Relaxed structures from a DFT study of Pt on Mo's site at the 1/2⟨111⟩ screw dislocation in Mo (Im-3m)

They can include metastable forms and reference structures, such as a clean host or a free molecule. Learned potentials proposed many of the starting structures, and made any amorphous part.

The defect in the dipole's cell (Mo692Pt), relaxed in PBEsol with the first 510 atoms held:
693
Lattice="26.8772 -24.396 1.3538 26.8772 24.396 -1.3538 0 0 8.1315" pbc="T T T"
Mo 27.551 21.079 -1.038
Mo 14.741 12.197 -0.55
Mo 18.612 9.994 -0.378
Mo 18.611 14.401 -0.379
Mo 33.944 14.419 -0.445
Mo 18.619 5.584 -0.28
Mo 22.465 7.778 -0.258
Mo 26.304 9.98 -0.275
Mo 22.466 12.197 -0.3
Mo 30.128 12.197 -0.337
Mo 26.304 14.414 -0.275
Mo 22.464 16.616 -0.258
Mo 30.125 16.645 -0.294
Mo 26.291 5.543 -0.197
Mo 26.291 18.851 -0.195
Mo 30.104 21.093 -0.162
Mo 18.591 1.157 -0.052
Mo 9.552 3.385 -0.087
Mo 22.445 3.35 -0.132
Mo 26.25 1.105 -0.048
Mo 26.25 23.29 -0.046
Mo 9.573 7.785 0.066
Mo 18.54 -3.298 0.217
Mo 14.756 -1.093 0.219
Mo 46.767 -3.369 0.291
Mo 13.46 5.582 0.335
Mo 13.452 9.99 0.295
Mo 36.489 14.414 0.348
Mo 4.481 -1.073 0.375
Mo 50.574 -1.123 0.409
Mo 14.707 -5.544 0.492
Mo 8.275 1.167 0.533
Mo 17.328 7.789 0.514
Mo 17.321 12.197 0.467
Mo 32.671 16.646 0.538
Mo 37.745 -9.991 0.606
Mo 4.43 3.369 0.609
Mo 21.183 9.991 0.593
Mo 28.854 9.975 0.601
Mo 25.027 12.197 0.622
Mo 21.183 14.403 0.593
Mo 28.854 14.42 0.602
Mo 10.887 -7.77 0.749
Mo 13.476 1.164 0.683
Mo 17.332 3.379 0.684
Mo 21.181 5.573 0.682
Mo 25.023 7.767 0.661
Mo 25.022 16.627 0.661
Mo 21.18 18.821 0.681
Mo 28.843 18.864 0.685
Mo 41.624 -7.786 0.834
Mo 10.882 -3.336 0.824
Mo 24.998 3.333 0.777
Mo 8.274 5.585 0.841
Mo 24.997 21.062 0.779
Mo 24.946 -1.106 0.948
Mo 21.143 1.14 0.86
Mo 7.066 -5.528 0.996
Mo 28.752 -3.35 1.032
Mo 17.288 -1.068 1.019
Mo 24.905 -18.852 1.096
Mo 45.495 -5.585 1.072
Mo 24.905 -5.544 1.097
Mo 21.092 -3.304 1.065
Mo 12.16 3.405 1.129
Mo 12.16 7.783 1.13
Mo 32.578 -18.811 1.182
Mo 21.071 -16.646 1.194
Mo 28.732 -16.617 1.158
Mo 24.893 -14.415 1.175
Mo 21.069 -12.198 1.237
Mo 28.731 -12.198 1.2
Mo 24.893 -9.98 1.175
Mo 21.071 -7.75 1.196
Mo 28.732 -7.779 1.159
Mo 49.321 -3.351 1.222
Mo 7.031 -1.067 1.238
Mo 32.585 -14.402 1.279
Mo 17.252 -9.977 1.346
Mo 32.585 -9.994 1.279
Mo 17.254 -5.528 1.26
Mo 16.033 9.992 1.327
Mo 16.033 14.403 1.326
Mo 35.217 16.638 1.335
Mo 36.455 -12.198 1.45
Mo 36.449 -7.785 1.418
Mo 13.438 -3.337 1.432
Mo 3.176 1.141 1.397
Mo 49.269 1.088 1.41
Mo 16.046 5.584 1.418
Mo 31.4 14.422 1.449
Mo 13.433 -7.771 1.506
Mo 19.9 7.787 1.502
Mo 23.747 9.985 1.53
Mo 19.897 12.197 1.456
Mo 27.58 12.197 1.513
Mo 23.747 14.409 1.53
Mo 19.899 16.607 1.502
Mo 31.394 18.871 1.538
Mo 40.328 -9.991 1.648
Mo 10.846 1.166 1.581
Mo 6.988 3.379 1.576
Mo 19.891 3.368 1.649
Mo 23.737 5.558 1.61
Mo 27.576 7.757 1.552
Mo 27.576 16.637 1.553
Mo 23.736 18.836 1.611
Mo 16.045 1.166 1.726
Mo 27.551 21.079 1.672
Mo 27.5 -23.273 1.845
Mo 9.613 -5.544 1.763
Mo 27.5 -1.123 1.845
Mo 23.697 1.122 1.766
Mo 23.645 -21.079 1.938
Mo 44.204 -7.79 1.866
Mo 23.645 -3.317 1.94
Mo 19.838 -1.074 1.882
Mo 10.861 5.582 1.923
Mo 27.46 -18.837 2
Mo 27.46 -5.559 2.001
Mo 5.78 -3.297 2.04
Mo 9.564 -1.092 2.039
Mo 23.621 -16.638 2.058
Mo 31.297 -16.608 2.109
Mo 27.449 -14.409 2.081
Mo 23.616 -12.198 2.098
Mo 27.449 -9.986 2.081
Mo 23.62 -7.758 2.059
Mo 31.297 -7.788 2.109
Mo 19.802 -5.525 2.075
Mo 15.989 -3.308 2.129
Mo 19.796 -14.423 2.162
Mo 31.3 -12.198 2.155
Mo 19.796 -9.974 2.163
Mo 1.927 -1.089 2.201
Mo 48.02 -1.142 2.214
Mo 14.747 7.785 2.193
Mo 14.741 12.197 2.161
Mo 35.164 -14.403 2.285
Mo 35.163 -9.993 2.284
Mo 15.98 -7.759 2.277
Mo 51.823 1.105 2.303
Mo 5.729 1.157 2.31
Mo 14.768 3.384 2.347
Mo 18.612 9.994 2.332
Mo 18.611 14.401 2.332
Mo 33.944 14.419 2.266
Mo 18.619 5.584 2.431
Mo 26.304 9.98 2.436
Mo 22.466 12.197 2.411
Mo 30.128 12.197 2.373
Mo 26.304 14.414 2.436
Mo 30.125 16.645 2.417
Mo 39.037 -12.198 2.483
Mo 12.16 -9.986 2.483
Mo 39.036 -7.784 2.481
Mo 12.16 -5.555 2.483
Mo 12.159 -1.109 2.486
Mo 26.291 5.543 2.514
Mo 22.465 7.778 2.452
Mo 22.464 16.616 2.452
Mo 26.291 18.851 2.515
Mo 30.104 21.093 2.549
Mo 9.552 3.385 2.624
Mo 22.445 3.35 2.579
Mo 26.25 1.105 2.663
Mo 18.591 1.157 2.659
Mo 26.25 23.29 2.665
Mo 26.199 -21.062 2.832
Mo 8.331 -3.307 2.838
Mo 26.198 -3.333 2.834
Mo 22.392 -1.089 2.766
Mo 9.573 7.785 2.777
Mo 22.353 -18.865 2.926
Mo 30.016 -18.822 2.929
Mo 26.174 -16.628 2.949
Mo 26.174 -7.768 2.95
Mo 30.016 -5.574 2.929
Mo 22.352 -5.531 2.928
Mo 18.54 -3.298 2.928
Mo 14.756 -1.093 2.93
Mo 22.342 -14.42 3.009
Mo 30.013 -14.404 3.018
Mo 26.17 -12.198 2.989
Mo 22.342 -9.975 3.01
Mo 30.013 -9.992 3.018
Mo 46.767 -3.369 3.001
Mo 13.46 5.582 3.046
Mo 13.452 9.99 3.005
Mo 33.869 -16.606 3.099
Mo 18.525 -12.198 3.116
Mo 33.875 -12.198 3.144
Mo 18.525 -7.75 3.074
Mo 33.869 -7.79 3.097
Mo 4.481 -1.073 3.086
Mo 50.574 -1.123 3.12
Mo 36.489 14.414 3.059
Mo 14.707 -5.544 3.203
Mo 8.275 1.167 3.243
Mo 17.328 7.789 3.224
Mo 17.321 12.197 3.178
Mo 32.671 16.646 3.249
Mo 37.745 -14.406 3.317
Mo 14.708 -9.982 3.263
Mo 37.745 -9.991 3.316
Mo 4.43 3.369 3.32
Mo 21.183 9.991 3.303
Mo 28.854 9.975 3.312
Mo 25.027 12.197 3.332
Mo 21.183 14.403 3.303
Mo 28.854 14.42 3.313
Mo 13.476 1.164 3.394
Mo 17.332 3.379 3.394
Mo 21.181 5.573 3.393
Mo 25.023 7.767 3.371
Mo 25.022 16.627 3.372
Mo 21.18 18.821 3.392
Mo 28.844 18.864 3.396
Mo 10.887 -7.77 3.459
Mo 41.624 -7.786 3.545
Mo 10.882 -3.336 3.535
Mo 24.998 3.333 3.488
Mo 24.997 21.062 3.489
Mo 21.143 1.14 3.571
Mo 8.274 5.585 3.552
Mo 28.753 -21.045 3.743
Mo 7.066 -5.528 3.707
Mo 28.752 -3.35 3.743
Mo 17.288 -1.068 3.73
Mo 24.946 -1.106 3.658
Mo 24.905 -18.852 3.806
Mo 45.495 -5.585 3.782
Mo 24.905 -5.544 3.808
Mo 21.092 -3.304 3.775
Mo 12.16 3.405 3.839
Mo 12.16 7.783 3.84
Mo 32.578 -18.811 3.893
Mo 21.071 -16.646 3.905
Mo 28.732 -16.617 3.869
Mo 24.893 -14.415 3.885
Mo 21.069 -12.198 3.948
Mo 28.731 -12.198 3.911
Mo 24.893 -9.98 3.886
Mo 21.071 -7.75 3.906
Mo 28.732 -7.779 3.869
Mo 49.321 -3.351 3.932
Mo 7.031 -1.067 3.949
Mo 32.585 -14.402 3.989
Mo 32.585 -9.994 3.989
Mo 17.254 -5.528 3.97
Mo 16.033 9.992 4.037
Mo 16.033 14.403 4.036
Mo 35.217 16.638 4.045
Mo 17.253 -9.977 4.056
Mo 36.449 -7.785 4.129
Mo 13.438 -3.337 4.143
Mo 3.176 1.141 4.108
Mo 49.269 1.088 4.12
Mo 16.046 5.584 4.129
Mo 36.455 -12.198 4.161
Mo 13.433 -7.771 4.217
Mo 19.9 7.787 4.213
Mo 23.747 9.985 4.24
Mo 19.897 12.197 4.166
Mo 27.58 12.197 4.223
Mo 23.747 14.409 4.24
Mo 31.4 14.422 4.159
Mo 19.899 16.607 4.212
Mo 31.394 18.871 4.248
Mo 10.846 1.166 4.292
Mo 6.988 3.379 4.286
Mo 23.737 5.558 4.321
Mo 27.576 7.757 4.262
Mo 27.576 16.637 4.264
Mo 23.736 18.836 4.321
Mo 40.328 -9.991 4.359
Mo 16.045 1.166 4.437
Mo 19.891 3.368 4.359
Mo 27.551 21.079 4.383
Mo 9.613 -5.544 4.473
Mo 23.697 1.122 4.476
Mo 27.5 -23.273 4.556
Mo 23.645 -21.079 4.649
Mo 44.204 -7.79 4.576
Mo 19.838 -1.074 4.593
Mo 27.5 -1.123 4.556
Mo 10.861 5.582 4.634
Mo 27.46 -18.837 4.71
Mo 27.46 -5.559 4.711
Mo 23.645 -3.317 4.651
Mo 9.564 -1.092 4.749
Mo 23.621 -16.638 4.768
Mo 31.297 -16.608 4.82
Mo 27.449 -14.409 4.792
Mo 23.616 -12.198 4.809
Mo 27.449 -9.986 4.792
Mo 23.62 -7.758 4.77
Mo 31.297 -7.788 4.819
Mo 19.802 -5.525 4.785
Mo 5.78 -3.298 4.751
Mo 15.989 -3.308 4.839
Mo 19.796 -14.423 4.873
Mo 31.3 -12.198 4.865
Mo 19.796 -9.974 4.874
Mo 1.927 -1.089 4.911
Mo 48.02 -1.142 4.924
Mo 14.747 7.785 4.903
Mo 14.741 12.197 4.871
Mo 35.164 -14.403 4.996
Mo 35.163 -9.993 4.995
Mo 15.98 -7.759 4.987
Mo 51.823 1.105 5.013
Mo 5.729 1.157 5.021
Mo 18.612 9.994 5.043
Mo 18.611 14.401 5.042
Mo 33.944 14.419 4.976
Mo 14.768 3.384 5.058
Mo 18.619 5.584 5.141
Mo 26.304 9.98 5.146
Mo 22.466 12.197 5.121
Mo 30.128 12.197 5.084
Mo 26.304 14.414 5.146
Mo 30.125 16.645 5.127
Mo 39.037 -12.198 5.193
Mo 12.16 -9.986 5.193
Mo 39.036 -7.784 5.192
Mo 12.16 -5.555 5.193
Mo 12.159 -1.109 5.196
Mo 26.291 5.543 5.224
Mo 22.465 7.778 5.163
Mo 22.464 16.616 5.163
Mo 26.291 18.851 5.226
Mo 9.552 3.385 5.334
Mo 22.445 3.35 5.289
Mo 30.104 21.093 5.259
Mo 26.25 1.105 5.373
Mo 18.591 1.157 5.369
Mo 26.25 23.29 5.375
Mo 26.199 -21.062 5.543
Mo 8.331 -3.307 5.549
Mo 26.198 -3.333 5.544
Mo 22.392 -1.089 5.476
Mo 9.573 7.785 5.487
Mo 22.353 -18.865 5.636
Mo 30.016 -18.822 5.64
Mo 30.016 -5.574 5.639
Mo 22.352 -5.531 5.639
Mo 18.54 -3.298 5.638
Mo 14.756 -1.093 5.64
Mo 26.174 -16.628 5.66
Mo 22.342 -14.42 5.719
Mo 30.013 -14.404 5.729
Mo 26.17 -12.198 5.7
Mo 22.342 -9.975 5.72
Mo 30.013 -9.992 5.729
Mo 26.174 -7.768 5.661
Mo 46.767 -3.369 5.712
Mo 13.452 9.99 5.716
Mo 33.869 -16.606 5.809
Mo 18.525 -12.198 5.827
Mo 18.525 -7.75 5.785
Mo 33.869 -7.79 5.808
Mo 4.481 -1.073 5.796
Mo 50.574 -1.123 5.83
Mo 13.46 5.582 5.756
Mo 36.489 14.414 5.769
Mo 33.875 -12.198 5.854
Mo 14.707 -5.544 5.913
Mo 17.328 7.789 5.935
Mo 17.321 12.197 5.888
Mo 37.745 -14.406 6.027
Mo 14.708 -9.982 5.973
Mo 37.745 -9.991 6.027
Mo 8.275 1.167 5.954
Mo 4.43 3.369 6.03
Mo 21.183 9.991 6.014
Mo 28.854 9.975 6.022
Mo 25.027 12.197 6.043
Mo 21.183 14.403 6.014
Mo 28.854 14.42 6.024
Mo 32.671 16.646 5.96
Mo 13.476 1.164 6.105
Mo 17.332 3.379 6.105
Mo 21.181 5.573 6.103
Mo 25.023 7.767 6.082
Mo 25.022 16.627 6.083
Mo 21.18 18.821 6.103
Mo 28.844 18.864 6.107
Mo 10.887 -7.77 6.17
Mo 10.882 -3.336 6.245
Mo 24.998 3.333 6.198
Mo 24.997 21.062 6.2
Mo 41.624 -7.786 6.255
Mo 21.143 1.14 6.281
Mo 8.274 5.585 6.262
Mo 7.066 -5.528 6.417
Mo 17.288 -1.068 6.44
Mo 24.946 -1.106 6.369
Mo 28.753 -21.045 6.454
Mo 24.905 -18.852 6.517
Mo 45.495 -5.585 6.493
Mo 24.905 -5.544 6.518
Mo 28.752 -3.35 6.453
Mo 21.092 -3.304 6.486
Mo 32.578 -18.811 6.603
Mo 21.071 -16.646 6.615
Mo 28.732 -16.617 6.579
Mo 24.893 -14.415 6.596
Mo 28.731 -12.198 6.621
Mo 24.893 -9.98 6.596
Mo 21.071 -7.75 6.617
Mo 28.732 -7.779 6.58
Mo 49.321 -3.351 6.643
Mo 12.16 3.405 6.55
Mo 12.16 7.783 6.551
Mo 32.585 -14.402 6.7
Mo 21.069 -12.198 6.658
Mo 32.585 -9.994 6.7
Mo 17.254 -5.528 6.681
Mo 7.031 -1.067 6.659
Mo 16.033 9.992 6.748
Mo 16.033 14.403 6.747
Mo 17.253 -9.977 6.767
Mo 36.449 -7.785 6.839
Mo 3.176 1.141 6.819
Mo 49.269 1.088 6.83
Mo 16.046 5.584 6.839
Mo 35.217 16.638 6.756
Mo 36.455 -12.198 6.871
Mo 13.433 -7.771 6.927
Mo 13.438 -3.337 6.854
Mo 19.9 7.787 6.924
Mo 19.897 12.197 6.877
Mo 27.58 12.197 6.934
Mo 31.4 14.422 6.87
Mo 19.899 16.607 6.923
Mo 10.846 1.166 7.003
Mo 6.988 3.379 6.997
Mo 23.737 5.558 7.032
Mo 27.576 7.757 6.973
Mo 23.747 9.985 6.951
Mo 23.747 14.409 6.951
Mo 27.576 16.637 6.974
Mo 23.736 18.836 7.032
Mo 31.394 18.871 6.959
Mo 40.328 -9.991 7.069
Mo 16.045 1.166 7.148
Mo 19.891 3.368 7.07
Mo 9.613 -5.544 7.184
Mo 23.697 1.122 7.187
Mo 27.5 -23.273 7.266
Mo 44.204 -7.79 7.287
Mo 19.838 -1.074 7.304
Mo 27.5 -1.123 7.266
Mo 10.861 5.582 7.345
Mo 23.645 -21.079 7.359
Mo 27.46 -18.837 7.421
Mo 27.46 -5.559 7.421
Mo 23.645 -3.317 7.361
Mo 23.621 -16.638 7.479
Mo 31.297 -16.608 7.53
Mo 27.449 -14.409 7.502
Mo 23.616 -12.198 7.519
Mo 27.449 -9.986 7.502
Mo 23.62 -7.758 7.48
Mo 31.297 -7.788 7.529
Mo 19.802 -5.525 7.496
Mo 5.78 -3.297 7.462
Mo 15.989 -3.308 7.55
Mo 9.564 -1.092 7.46
Mo 19.796 -14.423 7.583
Mo 31.3 -12.198 7.575
Mo 19.796 -9.974 7.584
Mo 1.927 -1.089 7.622
Mo 48.02 -1.142 7.634
Mo 14.747 7.785 7.614
Mo 35.164 -14.403 7.705
Mo 35.163 -9.993 7.705
Mo 15.98 -7.759 7.698
Mo 51.823 1.105 7.724
Mo 5.729 1.157 7.732
Mo 14.768 3.384 7.769
Mo 39.037 -12.198 7.903
Mo 12.16 -9.986 7.904
Mo 39.036 -7.784 7.902
Mo 12.16 -5.555 7.904
Mo 12.159 -1.109 7.907
Mo 22.392 -1.089 8.187
Mo 26.199 -21.062 8.253
Mo 22.353 -18.865 8.346
Mo 30.016 -5.574 8.349
Mo 22.352 -5.531 8.349
Mo 8.33 -3.307 8.26
Mo 26.198 -3.333 8.254
Mo 30.016 -18.822 8.35
Mo 26.174 -16.628 8.37
Mo 22.342 -14.42 8.429
Mo 30.013 -14.404 8.439
Mo 26.17 -12.198 8.41
Mo 22.342 -9.975 8.43
Mo 30.013 -9.992 8.439
Mo 26.174 -7.768 8.371
Mo 33.869 -16.606 8.519
Mo 18.525 -12.198 8.537
Mo 18.525 -7.75 8.495
Mo 33.869 -7.79 8.518
Mo 33.875 -12.198 8.564
Mo 37.745 -14.406 8.737
Mo 14.708 -9.982 8.684
Mo 28.753 -21.045 9.164
Mo 37.764 12.194 -0.63
Mo 33.947 9.976 -0.44
Mo 33.914 5.523 -0.297
Mo 30.125 7.75 -0.28
Mo 44.142 5.513 -0.193
Mo 30.09 3.298 -0.118
Mo 30.047 -1.147 0.084
Mo 33.88 1.056 0.051
Mo 40.3 7.734 0.063
Mo 40.31 12.192 0.148
Mo 42.919 -1.171 0.25
Mo 33.875 -3.37 0.322
Mo 39.065 1.134 0.268
Mo 36.493 9.974 0.337
Mo 46.728 1.066 0.475
Mo 36.42 5.528 0.46
Mo 32.674 12.196 0.496
Mo 37.746 -5.573 0.611
Mo 37.759 -1.176 0.628
Mo 42.896 3.28 0.596
Mo 32.672 7.747 0.559
Mo 28.838 5.531 0.703
Mo 46.686 5.521 0.678
Mo 32.618 3.288 0.778
Mo 42.851 7.742 0.845
Mo 28.797 1.084 0.879
Mo 41.63 -3.374 0.952
Mo 39.008 5.492 0.959
Mo 32.6 -1.16 1.062
Mo 36.456 1.065 1.095
Mo 39.034 9.971 1.092
Mo 32.586 -5.58 1.214
Mo 45.473 -1.165 1.246
Mo 17.249 -14.428 1.315
Mo 41.626 1.052 1.279
Mo 35.218 12.197 1.301
Mo 36.452 -3.365 1.406
Mo 35.207 7.769 1.352
Mo 45.433 3.285 1.483
Mo 31.403 9.973 1.456
Mo 35.116 3.293 1.639
Mo 31.382 5.521 1.581
Mo 40.333 -5.577 1.698
Mo 27.544 3.316 1.688
Mo 41.587 5.514 1.684
Mo 31.34 1.065 1.812
Mo 40.354 -1.169 1.878
Mo 41.578 9.967 1.864
Mo 31.309 -3.369 2.01
Mo 44.204 -3.381 1.999
Mo 35.15 -1.168 2.116
Mo 37.684 3.319 2.113
Mo 37.756 7.746 2.059
Mo 37.763 12.196 2.08
Mo 35.161 -5.577 2.246
Mo 44.184 1.049 2.243
Mo 15.978 -12.205 2.294
Mo 33.949 9.974 2.272
Mo 47.976 3.301 2.388
Mo 33.922 5.523 2.417
Mo 30.125 7.751 2.431
Mo 40.332 3.302 2.45
Mo 44.137 5.512 2.514
Mo 39.047 -3.375 2.553
Mo 30.089 3.298 2.596
Mo 42.917 -5.584 2.76
Mo 30.047 -1.148 2.795
Mo 33.878 1.045 2.771
Mo 40.3 7.736 2.766
Mo 40.309 12.192 2.858
Mo 18.524 -16.652 3.032
Mo 33.875 -3.372 3.033
Mo 42.915 -1.171 2.958
Mo 39.088 1.062 2.973
Mo 36.475 5.539 3.141
Mo 36.493 9.978 3.052
Mo 46.726 1.066 3.186
Mo 32.675 12.196 3.208
Mo 37.745 -5.574 3.321
Mo 37.748 -1.193 3.332
Mo 42.89 3.275 3.291
Mo 32.673 7.75 3.273
Mo 28.839 5.532 3.414
Mo 46.685 5.521 3.387
Mo 32.638 3.283 3.492
Mo 28.795 1.083 3.589
Mo 42.855 7.745 3.553
Mo 41.631 -3.379 3.663
Mo 39.053 5.539 3.684
Mo 32.6 -1.16 3.778
Mo 36.437 1.05 3.794
Mo 39.035 9.976 3.8
Mo 32.586 -5.579 3.924
Mo 17.249 -14.427 4.026
Mo 45.472 -1.165 3.957
Mo 41.649 1.036 3.987
Mo 35.22 12.195 4.011
Mo 36.45 -3.373 4.118
Mo 35.227 7.739 4.067
Mo 45.435 3.285 4.191
Mo 31.403 9.972 4.167
Mo 35.198 3.301 4.335
Mo 31.389 5.52 4.29
Mo 40.333 -5.578 4.409
Mo 27.546 3.315 4.4
Mo 41.605 5.52 4.392
Mo 31.339 1.063 4.522
Mo 40.359 -1.174 4.597
Mo 41.58 9.969 4.574
Mo 31.309 -3.368 4.721
Mo 44.204 -3.381 4.71
Mo 35.157 -1.162 4.837
Mo 37.826 3.312 4.753
Mo 37.771 7.746 4.781
Mo 37.766 12.196 4.793
Mo 15.978 -12.205 5.004
Mo 35.161 -5.576 4.958
Mo 44.182 1.051 4.954
Mo 33.951 9.971 4.982
Mo 40.418 3.289 5.141
Mo 47.977 3.301 5.099
Mo 33.939 5.518 5.123
Mo 30.126 7.75 5.141
Mo 44.145 5.513 5.223
Mo 39.045 -3.367 5.264
Mo 30.091 3.298 5.303
Mo 42.917 -5.584 5.471
Mo 30.046 -1.148 5.506
Mo 33.895 1.057 5.479
Mo 40.319 7.765 5.482
Mo 40.311 12.193 5.569
Mo 18.524 -16.651 5.742
Mo 33.876 -3.367 5.745
Mo 42.916 -1.173 5.674
Mo 39.079 1.066 5.674
Mo 36.495 9.972 5.76
Mo 46.725 1.066 5.896
Mo 36.511 5.497 5.868
Mo 32.674 12.196 5.917
Mo 37.745 -5.573 6.032
Mo 37.739 -1.177 6.039
Mo 42.909 3.279 6.008
Mo 32.676 7.747 5.981
Mo 28.838 5.531 6.123
Mo 46.686 5.52 6.099
Mo 32.627 3.288 6.189
Mo 28.794 1.083 6.299
Mo 42.856 7.743 6.267
Mo 41.63 -3.377 6.375
Mo 39.099 5.517 6.362
Mo 32.597 -1.16 6.487
Mo 36.464 1.13 6.503
Mo 39.036 9.972 6.515
Mo 32.587 -5.579 6.635
Mo 17.249 -14.427 6.736
Mo 45.472 -1.164 6.668
Mo 41.647 1.049 6.71
Mo 35.219 12.195 6.722
Mo 36.452 -3.365 6.833
Mo 35.225 7.739 6.769
Mo 45.434 3.285 6.905
Mo 31.403 9.972 6.877
Mo 31.384 5.521 6.998
Mo 40.332 -5.576 7.12
Mo 27.545 3.315 7.11
Mo 35.116 3.304 7.058
Mo 41.612 5.519 7.105
Mo 31.341 1.064 7.231
Mo 40.348 -1.151 7.311
Mo 41.582 9.971 7.287
Mo 31.308 -3.369 7.431
Mo 44.205 -3.382 7.421
Mo 35.164 -1.143 7.537
Pt 37.75 3.392 7.5
Mo 37.763 7.741 7.486
Mo 15.978 -12.204 7.716
Mo 35.162 -5.575 7.668
Mo 44.181 1.049 7.666
Mo 40.402 3.3 7.846
Mo 47.977 3.3 7.809
Mo 39.045 -3.366 7.969
Mo 42.916 -5.584 8.181
Mo 18.525 -16.652 8.453
